Relaxed point defects in N2AsPMg6 (Imm2)

Each is one defect in a periodic cell, named by the atoms that it adds and removes. Nearby atoms may have rearranged, and its site needn't be the most stable one. Unless it was free, the lattice is the bulk crystal's, which may come from another functional.

Se in place of one N atom (As13Mg78N25P13Se, charge +1), relaxed in r2SCAN+rVV10:
130
Lattice="12.5044 -2.9464 2.9649 0 -11.7857 5.9297 -4.1681 -8.8393 -8.8946" pbc="T T T"
Mg -2.672 -10.424 -7.141
Mg -0.02 -11.68 -6.302
N 6.148 -11.79 -5.953
N -2.114 -11.843 -5.858
N 2.071 -11.773 -5.929
As -0.045 -8.833 -5.809
Mg 4.122 -11.875 -5.533
Mg -1.935 -16.154 -4.488
Mg 1.913 -16.203 -4.449
Mg 6.532 -13.257 -4.421
Mg -1.756 -13.24 -4.379
Mg 1.772 -13.235 -4.433
Mg -1.902 -10.359 -4.354
Mg 1.837 -10.318 -4.431
Mg 6.498 -10.319 -4.423
Mg 1.897 -7.357 -4.423
Mg -1.914 -7.29 -4.33
Mg 4.156 -14.655 -3.272
Mg 4.164 -8.898 -3.252
As 4.177 -17.671 -2.985
P 0.049 -17.631 -3.002
N 6.249 -14.753 -2.955
N -2.087 -14.734 -2.966
N 2.072 -14.72 -2.979
N 2.082 -8.848 -2.961
P 0.008 -5.902 -2.96
P 0.002 -11.78 -2.947
As 4.173 -11.783 -2.915
P 8.243 -11.788 -2.891
N -2.093 -8.838 -2.936
N 6.256 -8.818 -2.949
As 4.155 -5.924 -2.946
Mg -0.001 -14.82 -2.696
Mg -0.004 -8.816 -2.725
Mg 8.294 -15.022 -2.569
Mg 8.297 -8.545 -2.561
Mg 0.255 -20.618 -2.429
Mg 6.04 -19.153 -1.465
Mg 2.496 -19.143 -1.456
Mg 2.285 -16.192 -1.482
Mg -2.284 -13.266 -1.466
Mg 2.245 -13.268 -1.492
Mg 6.107 -13.271 -1.477
Mg 2.248 -10.325 -1.497
Mg 6.114 -10.309 -1.479
Mg 2.237 -4.494 -1.539
Mg -2.297 -16.158 -1.444
Mg 5.918 -16.18 -1.447
Mg 2.291 -7.426 -1.439
Mg 5.909 -7.402 -1.436
Mg -2.676 -19.041 -1.205
Mg -0.023 -17.808 -0.387
Mg 8.326 -5.968 -0.392
Mg 8.325 -17.658 -0.323
Mg -0.011 -11.8 -0.254
Mg -0.019 -5.861 -0.326
Mg 8.33 -11.794 -0.223
P 4.142 -14.719 -0.079
P 4.151 -8.87 -0.068
P 4.168 -20.593 0.034
As 8.294 -20.598 0.004
N 2.069 -17.688 -0.013
N 6.232 -17.654 -0.001
As -0.018 -14.719 -0.016
As 8.336 -14.726 0.047
N 2.083 -11.79 -0.024
N 6.25 -11.79 -0.001
As -0.019 -8.841 -0.009
N 2.065 -5.9 -0.005
N 6.254 -5.918 -0.007
N 10.409 -5.882 0.01
As -0.041 -2.977 0.016
P 4.217 -3.007 -0.021
N -2.111 -17.613 0.075
As 8.345 -8.856 0.058
Mg 4.171 -11.781 0.166
Mg 4.154 -17.595 0.324
Mg 4.156 -5.879 0.269
Mg 1.925 -13.267 1.445
Mg 1.919 -10.307 1.441
Mg 6.41 -19.139 1.484
Mg -1.709 -16.189 1.538
Mg 1.7 -16.246 1.459
Mg 6.566 -16.239 1.5
Mg 6.399 -13.242 1.502
Mg 10.235 -13.239 1.523
Mg 6.406 -10.333 1.499
Mg 10.219 -7.367 1.498
Mg 1.752 -7.332 1.473
Mg 6.569 -7.329 1.5
Mg 1.895 -4.459 1.512
Mg 9.974 -4.486 1.513
Mg 6.442 -4.429 1.484
Mg 10.219 -10.368 1.558
Mg 4.187 -14.964 2.486
Mg 4.198 -8.617 2.497
P -0.002 -11.789 2.773
P 8.334 -17.662 2.923
N 2.098 -14.795 2.893
N 6.226 -14.757 2.941
As 4.212 -11.79 2.907
P 8.311 -11.799 2.897
N 2.103 -8.783 2.895
N 6.24 -8.822 2.943
N 10.399 -14.73 2.958
N 10.414 -8.858 2.977
P -0.006 -5.91 2.955
As 4.163 -5.868 2.958
P 8.306 -5.902 2.972
Mg 8.319 -14.685 3.19
Mg 8.331 -8.913 3.214
Mg 0.006 -14.548 3.282
Mg 0 -8.985 3.261
Mg 2.678 -13.495 4.3
Mg 2.66 -10.097 4.288
Mg 6.045 -16.204 4.46
Mg 10.58 -16.176 4.465
Mg 6.007 -13.302 4.468
Mg 10.622 -13.291 4.471
Mg 5.978 -10.269 4.46
Mg 10.716 -10.286 4.497
Mg 10.565 -7.385 4.457
Mg 8.358 -11.717 5.472
As 8.309 -14.751 5.885
Se 2.046 -11.789 5.915
N 6.343 -11.779 5.947
N 10.403 -11.797 5.934
Mg 6.66 -13.257 7.445
Mg 9.958 -13.195 7.446
Mg 12.208 -14.71 8.222

Se in place of one N atom (As6Mg36N11P6Se, charge +1), loosely relaxed in HSE06:
60
Lattice="4.1681 8.8393 2.9649 -4.1681 8.8393 -2.9649 -8.3362 0 5.9297" pbc="T T T"
Mg -2.621 7.27 -1.211
Mg -2.608 10.407 -1.214
As -8.295 8.837 -0.005
P -4.242 8.844 0.049
N -2.116 5.834 0.06
As -0.055 8.837 0.051
N -2.113 11.843 0.058
Mg -4.198 5.683 0.39
Mg -4.195 11.986 0.386
Mg -1.831 1.446 1.511
Mg -1.749 4.404 1.483
Mg 1.877 4.445 1.476
Mg -6.434 7.35 1.488
Mg 1.706 7.313 1.505
Mg -6.431 10.327 1.486
Mg 1.693 10.367 1.505
Mg 1.879 13.236 1.474
Mg -1.751 13.274 1.481
Mg -1.823 16.233 1.512
Mg -1.882 7.306 1.567
Mg -1.878 10.371 1.566
Mg -4.131 3.081 2.502
Mg -4.131 14.595 2.496
Mg -4.13 8.838 2.67
N -6.215 3.011 2.904
P -0.016 5.882 2.914
Se -10.451 8.832 2.94
N 2.001 8.84 2.943
P -0.016 11.8 2.92
N -6.215 14.666 2.904
N -2.081 2.961 2.953
P -8.291 5.85 2.959
As -4.149 5.908 2.986
N -6.171 8.84 2.975
N -2.072 8.838 2.98
P -8.293 11.822 2.959
As -4.149 11.768 2.985
N -2.082 14.716 2.953
Mg -0.027 8.835 3.269
Mg -8.09 8.853 3.421
Mg -5.707 1.724 4.327
Mg -5.698 15.95 4.326
Mg -2.424 4.391 4.442
Mg -6.057 4.498 4.406
Mg -6.056 13.18 4.406
Mg -2.427 13.285 4.443
Mg -5.923 7.386 4.485
Mg -2.289 7.378 4.472
Mg -5.917 10.291 4.488
Mg -2.286 10.3 4.472
Mg -8.365 5.937 5.565
Mg -8.363 11.749 5.565
P -4.155 8.84 5.802
As -8.345 2.945 5.92
N -6.263 5.917 5.926
N -6.261 11.761 5.927
As -8.344 14.73 5.921
Mg -4.153 5.938 6.229
Mg -4.152 11.744 6.23
Mg -4.443 8.856 8.269

Se in place of one N atom (As6Mg36N11P6Se, atomic moments summing to 0.1 μB), relaxed in HSE06:
60
Lattice="4.1681 8.8393 2.9649 -4.1681 8.8393 -2.9649 -8.3362 0 5.9297" pbc="T T T"
Mg -2.637 7.274 -1.219
Mg -2.619 10.395 -1.219
As -0.019 2.949 -0.005
As -8.286 8.84 -0.014
As -0.023 14.72 -0.007
N -2.116 5.838 0.052
P -4.246 8.843 0.062
As -0.036 8.84 0.061
N -2.113 11.836 0.052
Mg -4.195 5.678 0.393
Mg -4.191 11.991 0.385
Mg -1.826 1.442 1.515
Mg -1.751 4.404 1.476
Mg 1.887 4.436 1.467
Mg -6.425 7.35 1.489
Mg 1.721 7.309 1.51
Mg -6.418 10.325 1.489
Mg 1.7 10.372 1.511
Mg 1.889 13.242 1.465
Mg -1.751 13.273 1.474
Mg -1.814 16.236 1.513
Mg -1.884 7.309 1.56
Mg -1.88 10.37 1.566
Mg -4.123 3.076 2.504
Mg -4.122 14.595 2.495
Mg -4.123 8.836 2.678
N -6.202 3.008 2.909
P -0.017 5.881 2.912
Se -10.443 8.83 2.942
N 1.999 8.84 2.948
P -0.019 11.801 2.918
N -6.202 14.666 2.908
N -2.074 2.961 2.953
P -8.261 5.835 2.958
As -4.142 5.906 2.992
N -6.158 8.838 2.977
N -2.067 8.837 2.98
P -8.264 11.831 2.958
As -4.143 11.766 2.986
N -2.076 14.715 2.951
Mg -0.024 8.83 3.269
Mg -8.08 8.86 3.417
Mg -5.695 1.729 4.347
Mg -5.679 15.943 4.342
Mg -2.413 4.396 4.439
Mg -6.06 4.506 4.397
Mg -6.057 13.171 4.397
Mg -2.415 13.276 4.437
Mg -5.924 7.394 4.494
Mg -2.273 7.381 4.481
Mg -5.913 10.281 4.499
Mg -2.272 10.292 4.483
Mg -8.362 5.945 5.56
Mg -8.36 11.743 5.557
P -4.148 8.835 5.802
N -6.256 5.912 5.926
N -6.255 11.764 5.926
Mg -4.143 5.938 6.233
Mg -4.144 11.746 6.233
Mg -4.441 8.869 8.273
